Relaxed crystal structures

LaEuIn4 (P63/mmc), relaxed in r2SCAN:
{"group": "P6_3/mmc", "cell": {"a": 4.908, "c": 16.565}, "sites": [["La", "2a", 0, 0, 0], ["Eu", "2b", 0, 0, 0.25], ["In", "4f", "1/3", "2/3", 0.1455], ["In", "4f", "1/3", "2/3", 0.6063]]}

LaZnIn (P63/mmc), relaxed in r2SCAN:
{"group": "P6_3/mmc", "cell": {"a": 4.768, "c": 15.782}, "sites": [["La", "2a", 0, 0, 0], ["La", "2b", 0, 0, 0.25], ["In", "4f", "1/3", "2/3", 0.1234], ["Zn", "4f", "1/3", "2/3", 0.6084]]}

LaCdIn (P63/mmc), relaxed in r2SCAN:
{"group": "P6_3/mmc", "cell": {"a": 4.988, "c": 15.593}, "sites": [["La", "2a", 0, 0, 0], ["La", "2b", 0, 0, 0.25], ["In", "4f", "1/3", "2/3", 0.126], ["Cd", "4f", "1/3", "2/3", 0.61]]}

LaTlIn (P63/mmc), no spin, relaxed in r2SCAN:
{"group": "P6_3/mmc", "cell": {"a": 5.079, "c": 7.759}, "sites": [["La", "2a", 0, 0, 0], ["In", "2c", "1/3", "2/3", 0.25], ["Tl", "2d", "1/3", "2/3", 0.75]]}

BaLaIn4 (P63/mmc), no spin, relaxed in r2SCAN:
{"group": "P6_3/mmc", "cell": {"a": 4.848, "c": 19.285}, "sites": [["La", "2a", 0, 0, 0], ["Ba", "2b", 0, 0, 0.25], ["In", "4f", "1/3", "2/3", 0.1235], ["In", "4f", "1/3", "2/3", 0.5999]]}

CaLaIn4 (P63/mmc), relaxed in r2SCAN:
{"group": "P6_3/mmc", "cell": {"a": 4.865, "c": 16.586}, "sites": [["La", "2a", 0, 0, 0], ["Ca", "2b", 0, 0, 0.25], ["In", "4f", "1/3", "2/3", 0.1492], ["In", "4f", "1/3", "2/3", 0.6057]]}
